Relaxed surfaces of Cd2Sb2O7 (Fd-3m)

Miller indices refer to the conventional cell with roughly a = 10.3 Å. A slab's termination, or an adsorbate's site, needn't be the most stable one. Unless it was free, the lattice is the bulk crystal's, which may come from another functional.

A (111) slab with CdSb5O12 beyond the crystal's formula (Cd5O26Sb9), relaxed in r2SCAN:
40
Lattice="7.2821 0 0 -3.641 6.3064 0 0 0 26.2715" pbc="T T F"
Sb 5.462 1.051 7.265
O 4.013 0.215 8.237
O 6.91 0.215 8.237
O 5.462 2.724 8.237
O 1.821 0.696 9.836
O -0.308 4.382 9.836
O 3.949 4.382 9.836
Sb -1.821 3.162 10.128
Sb -3.633 6.302 10.128
Sb -0.008 6.302 10.128
Cd 1.821 3.153 10.314
O -0.374 1.886 10.619
O 4.015 1.886 10.619
O 1.821 5.687 10.619
O -1.821 3.571 12.094
O -3.279 6.098 12.094
O -0.362 6.098 12.094
O 1.821 3.153 12.502
Cd 0 2.102 13.136
Cd 3.641 2.102 13.136
Sb -1.821 5.255 13.136
Cd 1.821 5.255 13.136
O 5.462 1.051 13.77
O 1.821 0.633 14.177
O -0.362 4.413 14.177
O 4.003 4.413 14.177
O 0.374 2.318 15.652
O 3.267 2.318 15.652
O 1.821 4.824 15.652
Cd 5.462 1.051 15.958
Sb 1.821 1.042 16.144
Sb -0.008 4.209 16.144
Sb 3.649 4.209 16.144
O -1.821 3.508 16.435
O -3.333 6.129 16.435
O -0.308 6.129 16.435
O 1.821 1.48 18.034
O 0.372 3.99 18.034
O 3.269 3.99 18.034
Sb 1.821 3.153 19.006

A (111) slab with Sb6O10 beyond the crystal's formula (Cd12O52Sb18), relaxed in r2SCAN:
82
Lattice="7.2821 0 0 0 12.6129 0 0 0 26.2715" pbc="T T F"
Sb 1.821 1.022 7.211
Sb 5.462 7.38 7.232
Cd 5.462 11.523 7.602
O 0.344 0.139 8.17
O 3.297 0.139 8.17
O 1.821 2.661 8.208
O 4.012 6.581 8.217
O 6.911 6.581 8.217
O 5.462 9.12 8.182
O 5.462 0.598 9.666
O 4.013 10.721 9.713
O 6.91 10.721 9.713
O 0.314 4.387 9.759
O 3.327 4.387 9.759
O 1.821 7.001 9.794
Sb 0.004 0 10.139
Sb 3.637 0 10.139
Sb 1.821 3.173 10.094
Sb 0.016 6.299 10.104
Sb 3.625 6.299 10.104
Sb 5.462 9.448 10.156
Cd 5.462 3.238 10.339
Cd 1.821 9.392 10.361
O 0.365 1.887 10.548
O 3.276 1.887 10.548
O 5.462 5.699 10.565
O 4.003 8.201 10.577
O 6.92 8.201 10.577
O 1.821 11.958 10.551
O 1.821 3.584 12.054
O 0.374 6.087 12.064
O 3.267 6.087 12.064
O 5.462 9.895 12.081
O 4.02 12.394 12.066
O 6.903 12.394 12.066
O 5.462 3.152 12.486
O 1.821 9.461 12.513
Cd 0.013 2.132 13.121
Cd 3.628 2.132 13.121
Sb 1.821 5.255 13.136
Cd 5.462 5.255 13.136
Cd 1.821 11.562 13.136
Sb 5.462 11.562 13.136
Cd 0.013 8.379 13.15
Cd 3.628 8.379 13.15
O 1.821 1.05 13.759
O 5.462 7.359 13.785
O 5.462 0.615 14.191
O 0.374 4.424 14.207
O 3.267 4.424 14.207
O 1.821 6.926 14.217
O 4.02 10.73 14.206
O 6.903 10.73 14.206
O 4.003 2.31 15.694
O 6.92 2.31 15.694
O 5.462 4.812 15.707
O 0.365 8.624 15.724
O 3.276 8.624 15.724
O 1.821 11.165 15.721
Cd 1.821 1.119 15.911
Cd 5.462 7.273 15.933
Sb 5.462 1.062 16.115
Sb 0.004 10.511 16.133
Sb 3.637 10.511 16.133
Sb 0.016 4.212 16.167
Sb 3.625 4.212 16.167
Sb 1.821 7.337 16.178
O 1.821 3.51 16.478
O 0.314 6.124 16.513
O 3.327 6.124 16.513
O 5.462 9.912 16.605
O 4.013 12.402 16.558
O 6.91 12.402 16.558
O 5.462 1.391 18.09
O 4.012 3.929 18.055
O 6.911 3.929 18.055
O 1.821 7.85 18.063
O 0.344 10.372 18.102
O 3.297 10.372 18.102
Cd 5.462 11.601 18.67
Sb 5.462 3.131 19.039
Sb 1.821 9.489 19.061

A (111) slab with Sb6O10 beyond the crystal's formula (Cd12O52Sb18, net moment 2 μB), relaxed in r2SCAN:
82
Lattice="7.2821 0 0 0 12.6129 0 0 0 26.2715" pbc="T T F"
Sb 1.821 1.023 7.223
Sb 5.462 7.379 7.241
Cd 5.462 11.515 7.511
O 0.352 0.151 8.187
O 3.29 0.151 8.187
O 1.821 2.668 8.215
O 4.012 6.575 8.222
O 6.911 6.575 8.222
O 5.462 9.107 8.196
O 5.462 0.599 9.676
O 4.009 10.719 9.722
O 6.914 10.719 9.722
O 0.314 4.386 9.769
O 3.327 4.386 9.769
O 1.821 7.003 9.801
Sb 1.821 3.171 10.099
Sb 0.015 6.3 10.109
Sb 3.626 6.3 10.109
Sb 0.001 12.61 10.14
Sb 3.64 12.61 10.14
Sb 5.462 9.453 10.156
Cd 5.462 3.235 10.341
Cd 1.821 9.395 10.362
O 0.365 1.884 10.556
O 3.276 1.884 10.556
O 5.462 5.699 10.571
O 4.005 8.202 10.583
O 6.918 8.202 10.583
O 1.821 11.963 10.561
O 1.821 3.584 12.058
O 0.374 6.088 12.068
O 3.267 6.088 12.068
O 5.462 9.897 12.083
O 4.021 12.393 12.068
O 6.902 12.393 12.068
O 5.462 3.151 12.488
O 1.821 9.462 12.512
Cd 0.012 2.13 13.122
Cd 3.629 2.13 13.122
Sb 1.821 5.255 13.136
Cd 5.462 5.255 13.136
Cd 0.012 8.381 13.15
Cd 3.629 8.381 13.15
Cd 1.821 11.562 13.136
Sb 5.462 11.562 13.136
O 1.821 1.048 13.759
O 5.462 7.359 13.784
O 5.462 0.614 14.189
O 0.374 4.423 14.204
O 3.267 4.423 14.204
O 1.821 6.927 14.214
O 4.021 10.731 14.204
O 6.902 10.731 14.204
O 4.005 2.308 15.689
O 6.918 2.308 15.689
O 5.462 4.812 15.7
O 0.365 8.626 15.715
O 3.276 8.626 15.715
O 1.821 11.161 15.71
Cd 1.821 1.116 15.91
Cd 5.462 7.276 15.931
Sb 5.462 1.057 16.115
Sb 0.001 10.513 16.132
Sb 3.64 10.513 16.132
Sb 0.015 4.211 16.162
Sb 3.626 4.211 16.162
Sb 1.821 7.34 16.172
O 1.821 3.508 16.47
O 0.314 6.124 16.502
O 3.327 6.124 16.502
O 4.009 12.405 16.55
O 6.914 12.405 16.55
O 5.462 9.912 16.595
O 4.012 3.936 18.049
O 6.911 3.936 18.049
O 5.462 1.404 18.075
O 1.821 7.843 18.056
O 0.352 10.36 18.084
O 3.29 10.36 18.084
Cd 5.462 11.608 18.761
Sb 5.462 3.132 19.031
Sb 1.821 9.488 19.049

A (111) slab with Sb8O15 beyond the crystal's formula (Cd10O50Sb18, net moment 2 μB), relaxed in r2SCAN:
78
Lattice="7.2821 0 0 0 12.6129 0 0 0 26.2715" pbc="T T F"
Sb 1.834 1.051 7.242
Sb 5.135 7.167 7.514
O 0.37 0.238 8.208
O 3.275 0.209 8.218
O 1.849 2.744 8.192
O 6.768 6.448 8.206
O 5.297 8.926 8.235
O 3.363 4.432 9.717
O 1.869 6.955 9.656
O 6.944 10.696 9.741
O 5.463 0.704 9.803
O 0.324 4.397 9.778
O 3.954 10.686 9.807
Sb 3.653 -0.001 10.108
Sb 7.27 0.002 10.094
Sb 1.838 3.176 10.081
Sb 0.042 6.3 10.099
Sb 5.461 9.484 10.129
Sb 3.64 6.3 10.232
Cd 5.497 3.087 10.346
Cd 1.801 9.551 10.36
O 6.941 8.199 10.493
O 0.393 1.896 10.574
O 3.279 1.906 10.572
O 5.488 5.702 10.615
O 4.007 8.199 10.619
O 1.815 11.993 10.572
O 1.856 3.628 12.03
O 0.437 6.143 12.041
O 3.289 6.099 12.129
O 5.49 9.878 12.079
O 4.012 12.386 12.066
O 6.903 12.392 12.058
O 5.461 3.163 12.499
O 1.82 9.45 12.508
Cd 3.635 2.097 13.104
Cd 7.278 2.058 13.078
Sb 1.821 5.255 13.136
Cd 5.462 5.255 13.136
Cd 1.821 11.562 13.136
Sb 5.462 11.562 13.136
Cd 0.006 8.414 13.167
Cd 3.645 8.452 13.194
O 1.821 1.061 13.764
O 5.462 7.347 13.772
O 0.352 4.412 14.143
O 5.434 0.633 14.193
O 3.204 4.367 14.231
O 1.785 6.883 14.242
O 4.02 10.732 14.213
O 6.911 10.738 14.206
O 6.916 2.312 15.653
O 5.435 4.809 15.656
O 0.362 8.605 15.699
O 3.248 8.614 15.697
O 1.826 11.131 15.699
O 3.982 2.311 15.779
Cd 1.84 0.959 15.912
Cd 5.426 7.424 15.926
Sb 0.001 4.211 16.039
Sb 5.462 1.027 16.143
Sb 3.599 4.21 16.173
Sb 1.803 7.335 16.191
Sb 3.653 10.509 16.177
Sb 7.27 10.512 16.164
O 3.317 6.114 16.493
O 5.46 9.806 16.468
O 3.979 12.428 16.531
O 6.969 12.437 16.465
O 1.772 3.556 16.616
O 0.278 6.079 16.555
O 5.626 1.584 18.037
O 4.155 4.063 18.066
O 1.792 7.767 18.08
O 0.366 10.302 18.053
O 3.271 10.273 18.064
Sb 5.788 3.344 18.758
Sb 1.807 9.46 19.03

A (111) slab with Sb6O9 beyond the crystal's formula (Cd18O72Sb24), relaxed in r2SCAN:
114
Lattice="7.2821 0 0 0 12.6129 0 0 0 32.2173" pbc="T T F"
Sb 1.821 1.017 7.217
O 0.359 0.195 8.185
O 3.282 0.195 8.185
O 1.821 2.672 8.214
O 4.066 10.676 9.658
O 6.857 10.676 9.658
O 5.462 0.708 9.824
O 0.22 4.16 9.865
O 3.421 4.16 9.865
Sb 0.053 6.181 9.997
Sb 3.588 6.181 9.997
Sb 1.821 3.047 10.121
Sb 3.662 12.564 10.069
Sb 7.261 12.564 10.069
Sb 5.462 9.506 10.345
Cd 5.462 3.064 10.366
O 5.462 5.712 10.353
O 3.988 8.256 10.436
O 6.935 8.256 10.436
Cd 1.821 9.584 10.424
O 1.821 11.855 10.481
O 0.442 1.742 10.684
O 3.199 1.742 10.684
O 0.402 6.109 11.977
O 3.239 6.109 11.977
O 4.004 12.245 12.027
O 6.919 12.245 12.027
O 1.821 3.552 12.082
O 5.462 9.808 12.233
O 5.462 3.14 12.533
O 1.821 9.42 12.557
Cd 0.038 2.09 13.127
Cd 3.603 2.09 13.127
Sb 1.821 5.24 13.076
Cd 5.462 5.235 13.159
Cd 0.005 8.331 13.194
Cd 3.636 8.331 13.194
Cd 1.821 11.574 13.166
Sb 5.462 11.571 13.151
O 1.821 1.037 13.895
O 5.462 7.303 13.889
O 5.462 0.628 14.176
O 0.373 4.453 14.178
O 3.268 4.453 14.178
O 1.821 6.895 14.172
O 4.014 10.755 14.21
O 6.909 10.755 14.21
O 4.015 2.322 15.671
O 6.908 2.322 15.671
O 5.462 4.82 15.695
O 0.384 8.618 15.664
O 3.257 8.618 15.664
O 1.821 11.135 15.69
Cd 1.821 1.06 16.103
Sb 5.462 1.065 16.11
Sb 0 4.204 16.109
Sb 3.641 4.204 16.109
Sb 1.821 7.344 16.107
Cd 5.462 7.349 16.115
Sb 0 10.511 16.109
Sb 3.641 10.511 16.109
O 1.821 3.589 16.523
O 0.374 6.087 16.547
O 3.267 6.087 16.547
O 5.462 9.887 16.527
O 4.025 12.403 16.554
O 6.898 12.403 16.554
O 5.462 1.513 18.045
O 4.014 3.956 18.039
O 6.909 3.956 18.039
O 1.821 7.781 18.042
O 0.373 10.267 18.007
O 3.268 10.267 18.007
O 1.821 1.106 18.328
O 5.462 7.372 18.323
Cd 3.646 0.077 19.023
Cd 7.277 0.077 19.023
Cd 1.821 3.173 19.058
Sb 5.462 3.169 19.141
Cd 3.679 6.319 19.091
Cd 7.244 6.319 19.091
Cd 5.462 9.448 19.052
Sb 1.821 9.451 19.067
O 1.821 5.269 19.685
O 5.462 11.601 19.661
O 1.821 11.214 19.984
O 5.462 4.857 20.135
O 4.043 2.3 20.24
O 6.88 2.3 20.24
O 0.363 8.776 20.19
O 3.278 8.776 20.19
O 4.083 6.667 21.533
O 6.84 6.667 21.533
O 5.462 9.166 21.736
O 0.347 0.153 21.781
O 3.294 0.153 21.781
Cd 5.462 11.438 21.793
O 1.821 2.696 21.864
Cd 1.821 5.345 21.852
Sb 1.821 11.516 21.872
Sb 5.462 5.361 22.096
Sb 0.021 8.458 22.149
Sb 3.62 8.458 22.149
Sb 3.694 2.227 22.22
Sb 7.229 2.227 22.22
O 3.861 4.249 22.352
O 7.062 4.249 22.352
O 1.821 7.7 22.393
O 0.425 10.346 22.559
O 3.216 10.346 22.559
O 5.462 5.737 24.003
O 4 8.214 24.032
O 6.924 8.214 24.032
Sb 5.462 7.391 25

A (111) slab with Cd6Sb2O6 beyond the crystal's formula (Cd22O62Sb18), relaxed in r2SCAN:
102
Lattice="7.2821 0 0 0 12.6129 0 0 0 28.3771" pbc="T T F"
O 3.627 2.021 7.332
O 1.873 5.276 7.675
O 5.46 11.538 7.66
Sb 2.017 1.142 7.996
Sb 5.474 7.378 8.211
Cd 5.407 1.038 8.306
Cd 3.607 4.055 8.266
Cd 0.158 4.256 8.382
Cd 1.857 7.293 8.352
Cd 3.708 10.57 8.364
Cd 7.261 10.682 8.394
O 1.824 9.473 8.779
O 5.635 3.273 8.93
O 1.766 2.7 9.248
O 4.042 6.508 9.217
O 6.93 6.561 9.236
O 5.457 9.03 9.243
O 3.18 0.103 9.255
O 0.329 0.238 9.257
O 3.282 4.397 10.741
O 1.837 6.948 10.749
O 5.403 0.627 10.763
O 0.409 4.454 10.781
O 3.985 10.689 10.787
O 6.9 10.704 10.78
Sb 7.256 0.022 11.155
Sb 1.814 3.134 11.19
Cd 5.491 3.161 11.202
Sb 0.015 6.321 11.222
Sb 3.651 6.278 11.197
Cd 1.816 9.476 11.241
Sb 5.458 9.454 11.231
Sb 3.596 12.594 11.198
O 0.345 1.905 11.639
O 3.247 1.871 11.605
O 5.478 5.684 11.596
O 4.023 8.171 11.585
O 6.929 8.205 11.596
O 1.787 11.976 11.637
O 1.82 3.596 13.113
O 0.381 6.112 13.136
O 3.269 6.082 13.119
O 3.992 12.366 13.126
O 6.873 12.395 13.089
O 5.456 9.87 13.151
O 5.452 3.166 13.433
O 1.829 9.446 13.465
Cd 3.632 2.097 14.148
Cd 7.276 2.097 14.152
Sb 1.821 5.255 14.189
Cd 5.462 5.255 14.189
Cd 0.009 8.414 14.229
Cd 3.647 8.414 14.225
Cd 1.821 11.562 14.189
Sb 5.462 11.562 14.189
O 1.812 1.064 14.912
O 5.471 7.345 14.944
O 5.467 0.641 15.227
O 3.26 4.399 15.241
O 0.372 4.428 15.258
O 1.821 6.915 15.264
O 4.05 10.729 15.288
O 6.931 10.757 15.251
O 3.296 8.606 16.738
O 1.854 11.148 16.74
O 3.994 2.306 16.781
O 6.9 2.34 16.792
O 5.445 4.827 16.781
O 0.394 8.639 16.772
Cd 1.825 1.035 17.136
Sb 5.465 1.057 17.146
Sb 3.626 4.19 17.155
Sb 7.272 4.232 17.18
Cd 5.432 7.35 17.175
Sb 1.827 7.376 17.187
Sb 0.045 10.529 17.179
Sb 3.667 10.488 17.222
O 1.804 3.563 17.628
O 0.359 6.114 17.637
O 3.232 6.057 17.596
O 5.52 9.884 17.614
O 4.023 12.42 17.597
O 6.938 12.435 17.59
O 5.466 1.481 19.134
O 3.993 3.95 19.141
O 1.875 7.811 19.129
O 3.312 10.273 19.12
O 0.461 10.408 19.122
O 6.881 4.003 19.161
O 5.288 7.238 19.447
O 1.817 1.038 19.599
Cd 1.784 3.217 20.025
Cd 3.483 6.255 19.995
Cd 3.662 12.442 19.983
Cd 7.215 12.553 20.013
Cd 0.034 6.456 20.111
Cd 5.516 9.473 20.071
Sb 5.449 3.133 20.166
Sb 1.624 9.369 20.382
O 1.768 5.235 20.703
O 5.463 11.586 20.717
O 0.014 8.49 21.046

A (111) slab with Cd4O3 beyond the crystal's formula (Cd22O66Sb18), relaxed in r2SCAN:
106
Lattice="7.2821 0 0 0 12.6129 0 0 0 28.3771" pbc="T T F"
O 0.291 1.909 7.248
O 3.35 1.909 7.248
O 1.821 11.901 7.253
O 1.821 5.249 7.716
O 5.462 11.608 7.734
Cd 5.462 1.166 8.028
Sb 1.821 1.039 8.093
Cd 0.155 3.969 8.253
Cd 3.486 3.969 8.253
Sb 5.462 7.368 8.26
Cd 0.113 10.795 8.264
Cd 3.528 10.795 8.264
Cd 1.821 7.239 8.413
O 5.462 3.257 8.924
O 1.821 9.348 8.861
O 4.016 6.52 9.249
O 6.907 6.52 9.249
O 5.462 9.055 9.212
O 0.408 0.253 9.354
O 3.233 0.253 9.354
O 1.821 2.676 9.359
O 5.462 0.649 10.839
O 0.371 4.417 10.795
O 3.27 4.417 10.795
O 1.821 6.913 10.785
O 3.997 10.724 10.776
O 6.926 10.724 10.776
Sb 0.006 0.022 11.222
Sb 3.635 0.022 11.222
Sb 1.821 3.137 11.238
Cd 5.462 3.122 11.214
Sb 3.643 6.288 11.216
Sb 7.28 6.288 11.216
Cd 1.821 9.481 11.199
Sb 5.462 9.48 11.18
O 5.462 5.683 11.608
O 4.026 8.181 11.566
O 6.897 8.181 11.566
O 0.372 1.899 11.72
O 3.27 1.899 11.72
O 1.821 11.995 11.7
O 1.821 3.606 13.149
O 0.376 6.097 13.131
O 3.265 6.097 13.131
O 5.462 9.89 13.11
O 4.019 12.389 13.146
O 6.904 12.389 13.146
O 1.821 9.44 13.423
O 5.462 3.166 13.462
Cd 3.646 2.091 14.193
Cd 7.277 2.091 14.193
Sb 1.821 5.255 14.189
Cd 5.462 5.255 14.189
Cd 3.646 8.42 14.184
Cd 7.277 8.42 14.184
Cd 1.821 11.562 14.189
Sb 5.462 11.562 14.189
O 5.462 7.345 14.915
O 1.821 1.07 14.954
O 0.376 4.414 15.246
O 3.265 4.414 15.246
O 1.821 6.904 15.229
O 4.019 10.735 15.231
O 6.904 10.735 15.231
O 5.462 0.621 15.268
O 0.372 8.611 16.657
O 3.27 8.611 16.657
O 1.821 11.129 16.677
O 4.026 2.329 16.811
O 6.897 2.329 16.811
O 5.462 4.828 16.769
Sb 1.821 7.374 17.139
Cd 1.821 1.029 17.178
Sb 5.462 1.031 17.197
Sb 3.643 4.223 17.161
Sb 7.28 4.223 17.161
Cd 5.462 7.388 17.163
Sb 0.006 10.489 17.155
Sb 3.635 10.489 17.155
O 5.462 9.862 17.539
O 1.821 3.597 17.592
O 0.371 6.094 17.582
O 3.27 6.094 17.582
O 3.997 12.4 17.601
O 6.926 12.4 17.601
O 1.821 7.835 19.018
O 0.408 10.258 19.023
O 3.233 10.258 19.023
O 4.016 3.991 19.128
O 6.907 3.991 19.128
O 5.462 1.456 19.165
O 1.821 1.163 19.516
O 5.462 7.254 19.454
Cd 1.821 3.272 19.965
Sb 5.462 3.143 20.117
Cd 0.155 6.542 20.124
Cd 3.486 6.542 20.124
Cd 0.113 12.329 20.113
Cd 3.528 12.329 20.113
Cd 5.462 9.345 20.349
Sb 1.821 9.472 20.285
O 5.462 11.516 20.643
O 1.821 5.262 20.661
O 0.291 8.601 21.129
O 3.35 8.601 21.129
O 1.821 11.223 21.125

A (111) slab with Cd4O3 beyond the crystal's formula (Cd22O66Sb18, net moment 2 μB), relaxed in r2SCAN:
106
Lattice="7.2821 0 0 0 12.6129 0 0 0 28.3771" pbc="T T F"
O 0.279 1.89 7.23
O 3.362 1.89 7.23
O 1.821 11.866 7.251
O 1.821 5.238 7.67
O 5.462 11.583 7.759
Sb 1.821 1.039 8.041
Cd 5.462 1.296 8.02
Cd 0.163 3.965 8.22
Cd 3.478 3.965 8.22
Sb 5.462 7.364 8.268
Cd 0.199 10.756 8.349
Cd 3.442 10.756 8.349
Cd 1.821 7.191 8.408
O 5.462 3.353 8.943
O 1.821 9.288 8.91
O 5.462 9.075 9.2
O 0.4 0.228 9.336
O 3.241 0.228 9.336
O 4.014 6.543 9.265
O 6.909 6.543 9.265
O 1.821 2.661 9.351
O 5.462 0.641 10.814
O 0.375 4.424 10.8
O 3.266 4.424 10.8
O 1.821 6.917 10.803
O 4.005 10.723 10.763
O 6.918 10.723 10.763
Sb 0.007 0.027 11.214
Sb 3.634 0.027 11.214
Sb 1.821 3.141 11.222
Cd 5.462 3.154 11.191
Sb 3.642 6.288 11.224
Sb 7.281 6.288 11.224
Cd 1.821 9.443 11.242
Sb 5.462 9.475 11.187
O 5.462 5.696 11.624
O 4.024 8.186 11.573
O 6.899 8.186 11.573
O 0.373 1.899 11.711
O 3.268 1.899 11.711
O 1.821 11.986 11.687
O 1.821 3.61 13.138
O 0.375 6.105 13.14
O 3.266 6.105 13.14
O 5.462 9.891 13.113
O 4.02 12.384 13.137
O 6.903 12.384 13.137
O 5.462 3.169 13.444
O 1.821 9.437 13.451
Cd 3.646 2.1 14.168
Cd 7.277 2.1 14.168
Sb 1.821 5.255 14.189
Cd 5.462 5.255 14.189
Cd 3.646 8.411 14.209
Cd 7.277 8.411 14.209
Cd 1.821 11.562 14.189
Sb 5.462 11.562 14.189
O 1.821 1.074 14.927
O 5.462 7.342 14.934
O 0.375 4.406 15.237
O 3.266 4.406 15.237
O 1.821 6.901 15.239
O 4.02 10.74 15.24
O 6.903 10.74 15.24
O 5.462 0.62 15.264
O 0.373 8.612 16.667
O 3.268 8.612 16.667
O 1.821 11.137 16.69
O 4.024 2.325 16.804
O 6.899 2.325 16.804
O 5.462 4.814 16.753
Cd 1.821 1.067 17.135
Sb 5.462 1.036 17.19
Sb 3.642 4.222 17.153
Sb 7.281 4.222 17.153
Sb 1.821 7.37 17.155
Cd 5.462 7.357 17.186
Sb 0.007 10.484 17.164
Sb 3.634 10.484 17.164
O 1.821 3.593 17.574
O 0.375 6.087 17.577
O 3.266 6.087 17.577
O 5.462 9.869 17.563
O 4.005 12.401 17.614
O 6.918 12.401 17.614
O 1.821 7.849 19.026
O 0.4 10.283 19.041
O 3.241 10.283 19.041
O 4.014 3.968 19.112
O 6.909 3.968 19.112
O 5.462 1.436 19.177
O 5.462 7.158 19.434
O 1.821 1.223 19.468
Cd 1.821 3.32 19.969
Cd 0.199 12.368 20.029
Cd 3.442 12.368 20.029
Sb 5.462 3.147 20.109
Cd 0.163 6.546 20.158
Cd 3.478 6.546 20.158
Sb 1.821 9.472 20.336
Cd 5.462 9.215 20.357
O 5.462 11.541 20.618
O 1.821 5.272 20.707
O 0.279 8.621 21.147
O 3.362 8.621 21.147
O 1.821 11.258 21.126
